Relaxed structures: amorphous Co80P14C6

A learned potential made each cell by melting and quenching, and DFT then relaxed it at 0 K.

A cell of the glass, with its volume free (6 C, 80 Co and 14 P atoms), relaxed in r2SCAN:
100
Lattice="10.2113 0 0 0 10.2113 0 0 0 10.2113" pbc="T T T"
P 0.474 9.021 0.032
Co 9.765 0.851 0.106
Co 1.69 1.98 0.31
Co 3.454 3.651 0.31
Co 8.037 5.186 0.384
C 9.889 5.223 0.426
Co 9.739 7.086 0.378
Co 3.808 6.186 0.494
Co 5.86 8.854 0.499
P 7.434 7.335 0.61
C 5.467 0.46 0.76
Co 1.472 5.472 0.865
Co 7.384 0.533 0.957
P 8.529 2.491 1.185
Co 5.628 4.412 1.235
Co 3.707 1.063 1.43
Co 3.597 8.672 1.376
Co 1.52 0.032 1.523
Co 9.262 9.22 1.797
Co 1.207 7.839 2.045
Co 1.698 3.394 2.127
Co 9.61 4.221 2.118
Co 5.691 6.739 2.085
P 3.521 4.764 2.201
Co 10.17 1.688 2.432
Co 6.686 2.375 2.393
Co 8.52 6.716 2.376
Co 5.542 0.174 2.726
Co 7.104 8.617 2.665
Co 4.432 2.795 2.936
Co 7.269 4.757 2.914
Co 3.246 6.806 2.893
Co 1.21 5.601 3.243
Co 8.14 0.54 3.276
C 10.144 7.051 3.326
Co 2.739 9.379 3.399
Co 2.146 1.47 3.472
Co 0.386 9.786 3.647
Co 5.078 5.116 3.848
Co 4.91 8.285 3.759
Co 8.456 2.937 3.972
C 6.192 3.351 3.981
Co 9.19 5.548 4.245
Co 0.481 3.462 4.283
Co 2.834 4.149 4.294
Co 8.88 8.101 4.33
C 3.479 2.31 4.484
Co 6.9 6.773 4.533
Co 1.217 7.667 4.643
Co 4.26 0.588 4.697
Co 6.688 9.44 4.857
P 0.382 1.416 4.975
Co 6.668 1.651 4.959
Co 3.384 6.342 5.274
Co 8.984 0.1 5.447
P 3.229 8.498 5.39
Co 4.814 3.107 5.507
Co 7.028 4.344 5.459
Co 1.132 5.35 5.621
Co 2.262 2.244 5.863
Co 1.624 9.917 5.905
P 9.264 4.35 6.02
Co 5.302 7.876 6.089
P 5.025 5.191 6.189
P 10.095 8.613 6.205
Co 9.05 2.303 6.554
Co 9.283 6.528 6.559
Co 5.324 0.087 6.82
Co 2.922 4.401 6.767
Co 7.812 8.534 6.829
P 7.461 0.742 6.876
Co 6.735 6.235 7.039
P 3.229 0.717 7.139
Co 1.746 6.97 7.151
Co 6.458 2.696 7.393
Co 0.742 3.792 7.467
Co 3.428 8.808 7.6
Co 9.34 0.16 7.922
Co 4.13 6.44 7.902
Co 8.318 4.451 7.994
Co 2.698 2.437 8.348
Co 10.162 8.111 8.281
Co 5.964 8.29 8.299
Co 4.673 4.11 8.384
P 0.378 1.93 8.47
Co 1.591 0.008 8.748
Co 0.19 5.729 8.713
Co 8.148 6.882 8.678
Co 6.621 0.332 8.862
Co 2.415 5.035 8.908
Co 8.046 2.161 9.159
Co 4.211 0.204 9.351
P 6.651 3.959 9.411
P 4.136 8.025 9.519
Co 5.928 6.15 9.629
Co 1.975 7.468 9.589
Co 8.301 9.083 9.653
C 3.546 1.896 9.938
Co 9.983 3.499 9.941
Co 5.517 2.2 10.2

A cell of the glass, with its volume free (6 C, 80 Co and 14 P atoms), relaxed in r2SCAN:
100
Lattice="10.2231 0 0 0 10.2231 0 0 0 10.2231" pbc="T T T"
Co 3.276 6.626 0.245
Co 9.368 1.584 0.273
Co 6.732 1.577 0.398
P 4.398 8.535 0.407
Co 5.851 3.949 0.469
Co 0.579 9.627 0.55
Co 9.372 5.95 0.691
Co 0.29 3.722 1.036
Co 5.439 6.54 1.003
C 2.202 3.487 1.144
Co 8.121 9.81 1.208
Co 3.231 0.031 1.271
Co 1.457 1.714 1.378
Co 3.768 4.518 1.437
Co 1.43 5.73 1.659
Co 7.559 7.509 1.652
Co 5.685 9.69 1.724
Co 7.555 5.089 1.778
Co 2.283 8.109 1.761
Co 4.825 1.801 1.865
Co 10.159 7.776 2.142
P 9.676 0.794 2.289
Co 8.749 2.856 2.357
P 6.539 3.099 2.423
Co 5.558 5.18 2.833
Co 1.33 9.957 2.919
Co 7.292 1.067 2.984
Co 9.55 5.183 3.027
Co 1.956 3.749 3.052
Co 3.317 6.246 3.073
Co 5.335 7.529 3.206
C 8.578 8.058 3.236
Co 2.969 1.414 3.328
Co 3.619 9.279 3.477
Co 7.044 8.993 3.618
P 5.37 0.326 3.833
Co 4.264 3.486 3.783
Co 0.476 1.977 3.896
P 1.155 5.966 3.874
Co 7.453 6.532 3.912
C 9.367 3.5 3.98
Co 7.573 4.16 4.121
Co 9.358 9.792 4.237
Co 1.821 7.979 4.311
Co 9.667 7.331 4.512
Co 6.125 2.397 4.864
P 3.831 7.295 5.015
Co 0.369 4.24 5.138
Co 2.804 5.039 5.11
Co 5.351 5.467 5.089
Co 2.421 2.726 5.243
Co 1.747 0.281 5.272
Co 7.2 0.327 5.405
Co 8.692 2.252 5.354
Co 4.167 1.143 5.466
Co 5.153 8.974 5.503
C 6.866 6.354 5.68
Co 7.594 8.111 5.848
P 0.486 8.756 5.904
Co 8.619 5.659 5.956
Co 0.957 6.473 6.249
Co 4.429 3.484 6.269
Co 6.873 3.976 6.406
Co 0.617 2.051 6.471
Co 2.724 8.35 6.658
C 10.209 5.023 6.828
Co 9.117 10.032 6.783
Co 3.945 5.96 6.928
Co 1.734 4.236 7.232
Co 7.347 1.738 7.275
P 4.05 9.955 7.253
Co 6.645 6.457 7.523
Co 3.09 1.759 7.633
Co 6.276 9.661 7.558
Co 9.145 3.695 7.65
Co 1.194 0.169 7.763
P 8.091 8.295 8.022
Co 0.403 8.253 8.078
P 9.425 1.494 8.193
Co 9.344 6.275 8.229
Co 2.243 6.58 8.302
P 3.595 3.806 8.356
Co 4.524 7.816 8.433
P 7.018 4.304 8.54
Co 5.511 2.692 8.598
C 6.356 0.95 8.788
Co 0.969 2.506 9.015
Co 8.029 0.093 9.094
Co 4.898 5.449 9.053
P 0.042 4.615 9.327
Co 2.524 8.844 9.259
Co 4.662 0.278 9.376
P 2.219 0.78 9.642
Co 2.155 4.619 9.764
Co 7.267 6.113 9.841
Co 6.532 8.431 9.774
Co 9.016 8.117 10.028
Co 0.943 7.206 10.127
Co 3.457 2.511 10.208
Co 8.319 3.711 10.214

A cell of the glass, with its volume free (6 C, 80 Co and 14 P atoms), relaxed in r2SCAN:
100
Lattice="10.2169 0 0 0 10.2169 0 0 0 10.2169" pbc="T T T"
P 5.551 4.847 0.038
Co 3.885 7.843 0.029
Co 1.644 9.015 0.218
Co 2.441 1.484 0.324
Co 6.582 2.818 0.411
Co 7.619 8.644 0.57
Co 9.677 7.349 0.709
Co 0.033 0.981 0.972
Co 4.092 3.255 0.991
Co 7.038 6.31 0.989
P 8.145 4.291 1.127
Co 4.101 10.102 1.093
C 2.835 6.878 1.321
Co 0.055 4.889 1.533
Co 6.344 0.406 1.573
Co 4.561 6.105 1.637
Co 2.552 4.919 1.695
Co 5.648 8.342 1.918
Co 8.238 2.147 2.015
Co 1.281 2.855 2.042
P 1.917 0.119 2.057
Co 8.512 10.025 2.222
Co 6.125 4.37 2.338
C 9.711 6.583 2.439
Co 1.338 6.78 2.454
Co 3.088 8.408 2.497
Co 0.302 8.935 2.585
Co 3.274 1.689 2.656
Co 5.565 2.159 2.733
Co 8.183 7.751 2.722
Co 8.313 5.416 2.99
Co 6.142 6.505 3.356
Co 10.186 1.102 3.473
Co 3.829 3.891 3.505
Co 4.637 10.043 3.456
Co 9.759 3.33 3.607
Co 1.396 4.8 3.748
Co 3.433 6.335 3.969
Co 7.786 1.067 4.115
Co 6.918 8.97 4.129
Co 7.293 3.425 4.154
Co 9.938 6.925 4.328
P 4.873 8.004 4.277
Co 2.054 10.116 4.289
Co 1.794 2.445 4.358
C 5.437 3.136 4.449
P 1.689 7.95 4.363
Co 9.502 9.468 4.773
Co 4.136 1.74 4.855
P 8.938 4.796 4.971
Co 5.352 4.939 5.082
Co 7.564 6.576 5.231
P 5.79 0.213 5.33
P 3.054 4.712 5.544
Co 8.876 2.342 5.891
Co 0.649 3.948 5.856
Co 3.376 8.308 5.914
Co 6.278 2.226 5.991
Co 1.694 6.424 5.973
Co 0.705 1.197 6.062
Co 7.814 0.041 6.329
Co 5.983 8.145 6.409
P 8.757 8.086 6.383
Co 7.435 4.293 6.507
Co 1.055 9.063 6.542
Co 2.998 0.409 6.554
Co 2.609 2.82 6.588
Co 9.539 5.924 6.673
P 6.251 5.977 6.914
Co 4.058 6.167 7.045
P 4.536 2.001 7.344
Co 5.55 0.118 7.513
C 0.839 6.267 7.738
Co 2.093 4.88 7.841
P 8.893 3.683 7.88
Co 9.11 1.016 8.033
Co 0.623 2.887 8.031
Co 5.228 4.066 7.951
P 4.456 8.306 8.014
Co 7.08 2.303 8.22
Co 2.256 7.597 8.163
Co 9.954 7.678 8.292
Co 7.679 8.96 8.311
Co 1.255 0.682 8.532
C 1 9.063 8.542
Co 3.218 2.927 8.858
Co 5.933 6.846 8.88
Co 3.377 10.013 8.905
Co 9.981 5.258 9.032
Co 7.474 4.752 9.2
P 8.172 6.883 9.323
Co 3.66 5.466 9.466
Co 5.043 1.423 9.624
Co 5.718 9.317 9.732
Co 9.619 9.53 9.744
C 0.779 2.121 9.799
Co 7.7 0.728 9.934
Co 9.239 2.923 9.988
Co 1.529 3.928 10.069
Co 1.569 6.436 10.152

A cell of the glass, with its volume free (6 C, 80 Co and 14 P atoms), relaxed in r2SCAN:
100
Lattice="10.1993 0 0 0 10.1993 0 0 0 10.1993" pbc="T T T"
Co 7.247 7.812 0.076
C 4.009 8.205 0.062
Co 1.534 1.618 0.275
Co 8.39 1.603 0.311
Co 0.875 9.48 0.491
Co 6.952 3.531 0.744
Co 0.393 5.626 0.859
Co 6.944 10.11 0.904
Co 4.68 4.016 1.117
Co 3.146 9.735 1.106
Co 2.403 7.45 1.279
C 9.209 2.779 1.429
Co 6.509 5.916 1.449
P 8.617 6.649 1.398
P 9.033 9.586 1.388
Co 5.131 8.107 1.575
Co 5.359 1.612 1.691
Co 2.482 5.075 1.837
Co 0.793 3.415 1.885
Co 8.764 4.489 2.076
P 4.309 6.155 2.122
Co 0.062 7.802 2.111
Co 3.085 2.605 2.208
P 1.794 0.743 2.256
Co 9.911 1.187 2.252
C 5.862 3.242 2.497
Co 7.546 8.429 2.575
Co 7.704 2.263 2.694
P 5.685 9.899 2.783
Co 0.387 5.457 3.308
Co 3.7 0.632 3.388
Co 2.054 9.026 3.374
Co 4.454 4.325 3.541
Co 8.248 6.368 3.591
Co 6.999 4.361 3.683
Co 5.732 6.558 3.696
Co 2.09 3.911 3.935
Co 2.864 6.363 3.95
Co 5.699 2.245 4.149
P 0.876 7.407 4.148
Co 4.392 8.584 4.116
Co 9.63 9.322 4.081
P 9.095 1.197 4.234
Co 9.943 3.261 4.224
Co 1.305 1.145 4.343
Co 7.154 0.175 4.378
P 7.761 8.316 4.797
C 3.01 9.726 4.944
Co 3.642 2.511 5.147
Co 8.652 4.899 5.421
Co 4.798 0.43 5.454
Co 7.759 2.488 5.459
P 4.456 6.796 5.509
Co 5.698 4.389 5.615
Co 9.49 7.169 5.611
Co 0.842 5.197 5.655
Co 6.906 6.573 5.763
Co 1.272 8.978 5.784
C 6.529 0.946 5.991
Co 1.508 2.888 5.983
Co 3.34 4.713 5.969
Co 10.04 1.036 6.273
Co 2.528 0.71 6.49
Co 6.451 9.101 6.471
Co 3.79 8.751 6.649
Co 9.013 9.073 6.848
Co 2.515 6.739 6.875
Co 5.846 2.567 7
Co 9.447 3.296 7.034
Co 7.282 4.882 7.398
Co 7.618 0.914 7.532
Co 5.075 6.057 7.453
P 0.647 7.683 7.51
Co 3.511 2.763 7.627
Co 9.599 5.818 7.632
Co 4.918 0.495 7.785
Co 1.316 4.331 7.845
Co 7.61 7.31 7.951
Co 1.304 2.018 8.192
Co 0.716 9.807 8.181
P 3.363 5.002 8.297
P 9.475 1.407 8.6
Co 5.065 8.088 8.572
Co 7.747 3.138 8.709
P 6.766 9.445 8.677
Co 2.859 0.371 8.829
Co 5.312 3.965 8.963
Co 2.597 8.302 9.027
C 0.07 5.11 9.232
Co 1.699 6.199 9.218
P 6.297 5.962 9.337
Co 8.766 9.656 9.353
Co 6.14 1.731 9.474
Co 9.901 7.591 9.601
Co 10.018 3.343 9.782
Co 8.383 5.403 9.763
Co 3.913 2.05 10.027
Co 2.361 3.834 10.049
Co 4.191 6.233 10.044
Co 4.962 9.939 10.038
